Relaxed structures from a DFT study of the reaction O-HfCl3* + tBuOH → O-HfCl2(OtBu)* + HCl (co-reactant's ligand exchange; following O-H* + HfCl4 → O-HfCl3* + HCl; the grafted Hf is bonded to one O and one OH of the surface) on α-cristobalite SiO2(101) with 4.9 single silanols per nm²

They can include metastable forms and reference structures, such as a clean host or a free molecule. Learned potentials proposed many of the starting structures, and made any amorphous part.

A slab (C4Cl2H24HfO65Si32), relaxed in r2SCAN+rVV10 with the first 40 atoms held:
128
Lattice="12.8567 0 0 -2.0524 12.6918 0 0 0 27.5" pbc="T T F"
H 7.08 2.814 6
H 3.353 5.987 6
H -0.375 9.16 6
H 8.755 12.333 6
H 1.73 0.184 6.474
H 10.859 3.357 6.474
H 7.132 6.53 6.474
H 3.405 9.703 6.474
O 5.86 1.102 7.332
O 2.133 4.275 7.332
O 11.262 7.448 7.332
O 7.535 10.621 7.332
Si 6.589 2.542 7.355
Si 2.862 5.715 7.355
Si -0.866 8.888 7.355
Si 8.264 12.061 7.355
Si 2.254 0.294 7.843
O 9.266 0.518 7.774
Si 11.383 3.467 7.843
O 5.539 3.691 7.774
Si 7.656 6.64 7.843
O 1.812 6.864 7.774
Si 3.929 9.813 7.843
O 10.942 10.037 7.774
O 0 2.816 7.898
O 9.129 5.989 7.898
O 5.402 9.162 7.898
O 1.675 12.335 7.898
Si 5.232 0.017 8.345
O 2.383 1.84 8.29
Si 1.505 3.19 8.345
O 11.512 5.013 8.29
Si 10.634 6.363 8.345
O 7.785 8.186 8.29
Si 6.907 9.536 8.345
O 4.058 11.358 8.29
O 7.806 2.577 8.414
O 4.078 5.75 8.414
O 0.351 8.923 8.414
O 9.48 12.096 8.414
Si 1.646 8.062 8.844
Si 9.106 1.718 8.858
O 10.408 2.673 8.864
Si 5.378 4.895 8.856
O 6.682 5.847 8.864
O 2.952 9.016 8.867
Si 10.783 11.239 8.852
O -0.775 12.197 8.862
O 5.237 0.666 9.826
O 1.529 3.836 9.819
O 10.642 7.001 9.826
O 6.958 10.165 9.829
O 1.406 7.448 10.317
O 10.617 10.661 10.349
O 8.92 1.146 10.362
O 5.181 4.359 10.369
O 0.061 2.166 11.219
O 5.515 8.476 11.22
O 1.746 11.684 11.225
Si 4.579 0.41 11.275
Si 0.849 3.58 11.252
O 9.234 5.325 11.273
Si 9.998 6.755 11.282
Si 6.311 9.886 11.274
O -0.169 4.784 11.592
O 8.978 7.955 11.637
O 5.273 11.086 11.603
O 3.581 1.612 11.671
Si 1.922 7.648 11.833
Si 9.399 1.341 11.901
Si 5.662 4.551 11.906
Si -1.755 10.88 11.881
O 3.396 7.01 12.002
O 10.875 0.74 12.144
O 7.132 3.932 12.12
O -0.29 10.255 12.141
O 2.072 9.214 12.179
O -1.636 12.45 12.241
O 9.486 2.899 12.302
O 5.766 6.105 12.348
Si 4.905 7.471 12.333
Si 1.271 10.607 12.347
O 5.768 0.39 12.379
Si 12.425 1.124 12.366
O 2.006 3.591 12.378
Si 8.676 4.294 12.4
O 11.177 6.788 12.387
O 7.445 9.901 12.421
Si -0.381 5.9 12.749
Si 5.035 12.228 12.714
O 8.359 0.516 12.841
Si 3.337 2.772 12.785
O 4.614 3.759 12.847
O 0.907 6.88 12.831
Si 8.803 9.086 12.794
O 10.036 10.129 12.827
O 5.037 8.317 13.72
O -0.198 1.81 13.827
O 1.657 11.217 13.784
O 8.839 4.974 13.867
O 4.675 11.43 14.132
H 0.704 1.772 14.174
O 2.969 2.152 14.238
H 9.738 5.052 14.212
O -0.724 5.18 14.165
H 5.047 10.533 14.195
H -0.384 4.29 14.309
H 8.31 7.56 14.35
O 8.715 8.427 14.265
H 4.542 8.086 14.513
H 3.698 1.881 14.82
H -0.942 11.988 14.967
Hf 2.643 11.528 15.417
H -0.871 10.295 15.481
Cl 5.513 1.071 15.755
C -1.097 11.311 15.81
H 10.707 11.352 16.095
Cl 3.604 9.541 16.333
O 1.15 11.661 16.533
H 1.702 1.138 16.58
C -0.208 11.712 16.98
C 1.567 0.451 17.419
H 0.543 0.545 17.784
H -0.093 9.725 17.814
C -0.341 10.736 18.14
H 2.252 0.743 18.217
H -1.363 10.738 18.522
H 0.335 11.017 18.95

A slab (C4Cl2H24HfO65Si32), relaxed in r2SCAN+rVV10 with the first 40 atoms held:
128
Lattice="12.8567 0 0 -2.0524 12.6918 0 0 0 27.5" pbc="T T F"
H 7.08 2.814 6
H 3.353 5.987 6
H -0.375 9.16 6
H 8.755 12.333 6
H 1.73 0.184 6.474
H 10.859 3.357 6.474
H 7.132 6.53 6.474
H 3.405 9.703 6.474
O 5.86 1.102 7.332
O 2.133 4.275 7.332
O 11.262 7.448 7.332
O 7.535 10.621 7.332
Si 6.589 2.542 7.355
Si 2.862 5.715 7.355
Si -0.866 8.888 7.355
Si 8.264 12.061 7.355
Si 2.254 0.295 7.843
O 9.267 0.518 7.773
Si 11.383 3.467 7.843
O 5.539 3.691 7.773
Si 7.656 6.64 7.843
O 1.812 6.864 7.773
Si 3.929 9.813 7.843
O 10.941 10.037 7.773
O 0 2.816 7.898
O 9.129 5.989 7.898
O 5.402 9.162 7.898
O 1.675 12.335 7.898
Si 5.232 0.017 8.345
O 2.383 1.84 8.29
Si 1.505 3.19 8.345
O 11.512 5.013 8.29
Si 10.634 6.363 8.345
O 7.785 8.186 8.29
Si 6.907 9.536 8.345
O 4.058 11.358 8.29
O 7.806 2.577 8.414
O 4.078 5.75 8.414
O 0.351 8.923 8.414
O 9.481 12.096 8.414
Si 1.643 8.061 8.842
Si 9.105 1.719 8.856
O 10.408 2.673 8.865
Si 5.378 4.897 8.859
O 6.683 5.847 8.862
O 2.951 9.014 8.867
Si 10.783 11.238 8.854
O -0.774 12.197 8.861
O 5.228 0.647 9.835
O 1.533 3.828 9.823
O 10.648 7.005 9.823
O 6.972 10.167 9.826
O 1.383 7.437 10.307
O 8.91 1.155 10.362
O 5.19 4.386 10.382
O 10.619 10.663 10.353
O 0.077 2.148 11.222
O 9.24 5.312 11.249
O 5.505 8.477 11.188
Si 4.573 0.408 11.289
Si 0.858 3.567 11.259
Si 9.998 6.746 11.273
Si 6.306 9.884 11.259
O 1.726 11.691 11.278
O -0.171 4.764 11.593
O 8.968 7.936 11.627
O 5.273 11.093 11.569
O 3.598 1.63 11.675
Si 1.901 7.634 11.821
Si 9.394 1.345 11.899
Si 5.656 4.588 11.924
Si 11.085 10.868 11.894
O 3.378 7.001 11.972
O 10.872 0.748 12.126
O 7.128 3.978 12.148
O 2.056 9.2 12.164
O -0.307 10.243 12.164
O 9.468 2.9 12.316
Si 4.873 7.5 12.316
O -1.653 12.435 12.268
O 5.77 0.383 12.387
Si 12.422 1.118 12.371
O 2.008 3.585 12.392
Si 8.681 4.308 12.399
O 5.748 6.143 12.38
O 11.171 6.773 12.385
O 7.425 9.885 12.42
Si 1.254 10.587 12.376
Si -0.389 5.882 12.747
Si 5.042 12.222 12.693
O 8.361 0.509 12.838
Si 3.349 2.779 12.799
O 0.898 6.865 12.828
Si 8.78 9.06 12.789
O 10.01 10.107 12.822
O 4.612 3.785 12.857
O 4.941 8.41 13.67
O -0.222 1.822 13.826
O 1.652 11.139 13.836
O 8.888 5.016 13.851
H 5.035 10.458 14.086
O 4.705 11.377 14.093
H 0.646 1.709 14.235
O 3.008 2.148 14.249
H 9.792 5.03 14.197
O -0.737 5.159 14.161
O 8.643 8.376 14.244
H -0.395 4.268 14.301
H 8.489 7.426 14.282
H 4.353 8.287 14.425
H 3.732 1.836 14.813
Hf 2.762 11.361 15.406
Cl 5.561 0.921 15.806
O 3.61 9.721 15.971
H 5.06 7.446 16.284
H 6.098 8.887 16.312
C 5.35 8.321 16.871
Cl 1.044 11.445 17.016
H 2.729 7.553 17.193
C 4.142 9.182 17.209
H 5.315 10.961 17.591
H 5.814 7.956 17.789
C 3.045 8.355 17.862
H 2.181 8.977 18.09
C 4.555 10.356 18.091
H 3.692 10.984 18.326
H 3.409 7.907 18.788
H 4.973 10.003 19.034
